Relaxed surfaces of Bi2Ge2S5 (Pnma)

Miller indices refer to the conventional cell with roughly a = 20.2 Å, b = 3.9 Å, c = 11.1 Å. A slab's termination, or an adsorbate's site, needn't be the most stable one. Unless it was free, the lattice is the bulk crystal's, which may come from another functional.

A (100) slab (8 Bi, 8 Ge and 20 S atoms), relaxed in r2SCAN+rVV10:
36
Lattice="3.8827 0 0 0 11.1261 0 0 0 33.0203" pbc="T T F"
S 2.912 11.102 7.18
Bi 0.971 9.348 7.873
S 0.971 3.083 8.104
S 2.912 7.582 9.137
Bi 2.912 1.764 9.181
Ge 0.971 5.459 10.107
S 0.971 10.363 10.227
Ge 2.912 8.86 11.038
S 2.912 4.186 11.159
S 0.971 6.847 12.15
Ge 0.971 2.23 12.263
S 2.912 0.742 13.093
Ge 2.912 5.63 13.214
Bi 0.971 9.59 13.945
S 0.971 3.463 14.204
S 2.912 8.113 14.961
Bi 2.912 1.836 15.532
S 0.971 11.051 16.069
S 2.912 5.488 16.951
Bi 0.971 7.399 17.488
S 0.971 2.55 18.059
S 2.912 9.026 18.816
Bi 2.912 4.027 19.075
Ge 0.971 0.067 19.806
S 0.971 6.305 19.927
Ge 2.912 7.793 20.758
S 2.912 1.284 20.871
S 0.971 9.749 21.861
Ge 0.971 3.297 21.983
S 2.912 4.8 22.793
Ge 2.912 11.022 22.913
Bi 0.971 7.327 23.839
S 0.971 2.019 23.883
S 2.912 8.646 24.916
Bi 2.912 3.785 25.147
S 0.971 5.539 25.84

A (301) slab (16 Bi, 16 Ge and 40 S atoms), relaxed in r2SCAN+rVV10 with the first 32 atoms held:
72
Lattice="3.8827 0 0 0 38.6264 0 0 0 26.8559" pbc="T T F"
Bi 0.971 18.008 11.003
S 0.971 21.869 11.633
S 0.971 2.609 11.664
S 0.971 29.839 11.713
Ge 2.912 32.086 11.734
S 0.971 25.868 11.814
S 0.971 33.786 11.768
Ge 2.912 8.752 11.918
Ge 2.912 28.231 12.015
Bi 2.912 23.781 12.144
S 0.971 37.955 12.055
S 2.912 5.695 12.176
Bi 2.912 36.171 12.202
S 0.971 15.84 12.564
Ge 0.971 12.134 12.829
S 2.912 18.75 12.982
S 0.971 10.093 13.874
Ge 2.912 16.709 14.027
S 2.912 13.003 14.292
Bi 0.971 5.062 14.712
S 0.971 23.148 14.68
Bi 0.971 31.298 14.653
Ge 0.971 0.612 14.841
S 2.912 29.515 14.801
Ge 0.971 20.091 14.938
S 2.912 2.975 15.042
S 2.912 33.683 15.088
Ge 0.971 35.384 15.122
S 2.912 37.63 15.143
S 2.912 6.974 15.223
S 2.912 26.234 15.192
Bi 2.912 10.835 15.853
Ge 0.971 2.48 7.256
S 0.971 0.487 8.331
S 2.912 3.394 8.627
S 0.971 13.433 8.97
S 2.912 19.944 9.032
Bi 0.971 21.675 9.075
Bi 0.971 34.1 9.183
Ge 0.971 29.592 9.323
Ge 0.971 10.521 9.376
S 2.912 32.018 9.438
S 2.912 24.095 9.506
Ge 0.971 25.757 9.488
S 2.912 16.65 9.602
S 2.912 28.034 9.557
S 2.912 35.982 9.585
Bi 2.912 1.236 10.225
S 0.971 8.214 10.415
Bi 2.912 14.212 10.529
Bi 0.971 4.99 10.587
S 2.912 10.998 10.832
S 0.971 17.845 16.024
Bi 0.971 14.631 16.327
Bi 2.912 23.853 16.269
S 2.912 20.629 16.441
Bi 0.971 27.607 16.63
S 0.971 0.809 17.299
S 0.971 4.748 17.35
S 0.971 12.193 17.254
S 0.971 31.488 17.271
Ge 2.912 3.086 17.368
S 0.971 35.451 17.418
Ge 2.912 18.322 17.48
Ge 2.912 37.877 17.533
Bi 2.912 33.369 17.673
Bi 2.912 7.168 17.781
S 0.971 8.899 17.824
S 2.912 15.41 17.886
S 0.971 25.449 18.229
S 2.912 28.356 18.525
Ge 2.912 26.363 19.6

A (201) slab (16 Bi, 16 Ge and 40 S atoms), relaxed in r2SCAN+rVV10 with the first 37 atoms held:
72
Lattice="3.8827 0 0 0 29.5475 0 0 0 30.9805" pbc="T T F"
S 2.912 13.295 12.019
S 2.912 25.282 12.049
Bi 2.912 0.833 12.181
S 2.912 19.391 12.247
S 0.971 2.945 12.252
Ge 2.912 23.08 12.688
Ge 2.912 5.227 12.897
S 0.971 6.863 12.906
Ge 2.912 9.065 13.352
Bi 2.912 16.967 13.369
S 0.971 10.728 13.707
Ge 0.971 26.228 14.224
Bi 0.971 20.565 14.368
S 0.971 29.278 14.55
Bi 2.912 12.988 14.586
S 0.971 14.767 14.779
S 0.971 23.817 14.81
S 0.971 18.063 15.017
S 2.912 2.664 15.638
S 2.912 26.456 15.844
S 2.912 5.96 15.876
Bi 0.971 7.739 16.069
S 2.912 20.996 16.105
Bi 2.912 0.161 16.287
Ge 2.912 24.046 16.431
S 2.912 9.998 16.948
Bi 0.971 3.76 17.286
Ge 0.971 11.661 17.303
S 2.912 13.863 17.749
Ge 0.971 15.499 17.758
Ge 0.971 27.194 17.966
S 0.971 1.336 18.408
S 2.912 17.781 18.403
Bi 0.971 19.894 18.474
S 0.971 7.432 18.636
S 0.971 24.992 18.605
S 2.912 21.674 19.339
S 0.971 20.795 7.057
S 2.912 23.794 8.301
S 2.912 27.144 8.431
Bi 2.912 21.229 8.682
Bi 0.971 28.84 8.784
S 2.912 1.622 9.636
Ge 0.971 3.249 9.939
Bi 0.971 24.803 9.945
S 2.912 5.496 10.445
Ge 0.971 7.058 10.508
Ge 0.971 18.776 10.728
S 2.912 9.448 11.086
S 0.971 22.451 11.131
Bi 0.971 11.525 11.244
S 0.971 28.587 11.332
S 0.971 16.601 11.363
S 2.912 4.142 19.318
Bi 2.912 9.194 19.421
S 2.912 27.82 19.532
S 0.971 11.277 19.567
Ge 2.912 1.936 19.975
Ge 2.912 13.664 20.147
S 0.971 15.229 20.209
Ge 2.912 17.474 20.715
Bi 2.912 25.471 20.709
S 0.971 19.103 21.018
Ge 0.971 5.248 21.577
Bi 2.912 21.432 21.884
Bi 0.971 29.068 21.868
S 0.971 2.859 22.083
S 0.971 23.134 22.226
S 0.971 26.518 22.353
S 2.912 5.508 23.096
S 2.912 0.039 23.514
Ge 2.912 3.118 23.636

A (101) slab (16 Bi, 16 Ge and 40 S atoms), relaxed in r2SCAN+rVV10:
72
Lattice="3.8827 0 0 0 22.3984 0 0 0 32.7669" pbc="T T F"
S 0.971 9.683 7.202
S 2.912 20.05 7.241
S 2.912 6.299 7.853
Bi 0.971 21.876 8.094
Ge 2.912 4.018 8.197
Ge 2.912 15.465 8.214
S 0.971 17.002 8.21
Bi 2.912 9.582 8.872
Ge 2.912 18.899 9.199
S 2.912 0.969 9.426
Ge 0.971 6.617 9.45
S 2.912 12.157 9.36
S 0.971 4.197 9.79
S 0.971 20.382 10.19
S 2.912 15.231 10.654
Bi 0.971 12.535 11.265
Bi 0.971 16.94 11.396
S 0.971 9.932 11.521
S 2.912 6.616 11.744
Bi 2.912 22.26 11.772
Bi 2.912 4.125 12.261
S 0.971 1.454 12.546
S 2.912 18.642 12.977
Ge 2.912 9.951 13.164
S 2.912 12.233 13.366
S 0.971 15.665 13.658
Ge 0.971 20.083 13.884
Bi 0.971 7.191 13.967
S 0.971 4.508 14.063
S 2.912 22.013 14.993
Bi 2.912 16.981 15.143
Ge 0.971 1.156 15.512
S 0.971 9.963 15.481
Ge 0.971 12.444 15.686
S 2.912 6.892 15.798
S 0.971 18.984 15.885
S 2.912 3.122 16.882
S 0.971 15.215 16.968
Ge 2.912 9.663 17.081
S 2.912 12.143 17.286
Ge 2.912 20.951 17.255
Bi 0.971 5.126 17.623
S 0.971 0.094 17.774
S 2.912 17.599 18.704
Bi 2.912 14.915 18.8
Ge 2.912 2.024 18.883
S 2.912 6.442 19.109
S 0.971 9.874 19.401
Ge 0.971 12.156 19.603
S 0.971 3.465 19.79
S 2.912 20.653 20.221
Bi 0.971 17.982 20.506
S 0.971 15.491 21.023
Bi 0.971 22.245 20.995
S 2.912 12.175 21.246
Bi 2.912 5.167 21.371
Bi 2.912 9.571 21.502
S 0.971 6.876 22.113
S 2.912 1.725 22.577
S 2.912 17.91 22.977
Ge 2.912 15.489 23.317
S 0.971 21.138 23.341
S 0.971 9.95 23.407
Ge 0.971 3.208 23.568
Bi 0.971 12.525 23.895
S 2.912 5.104 24.557
Ge 0.971 6.642 24.553
Ge 0.971 18.089 24.57
Bi 2.912 0.23 24.673
S 0.971 15.808 24.914
S 0.971 2.057 25.526
S 2.912 12.424 25.565
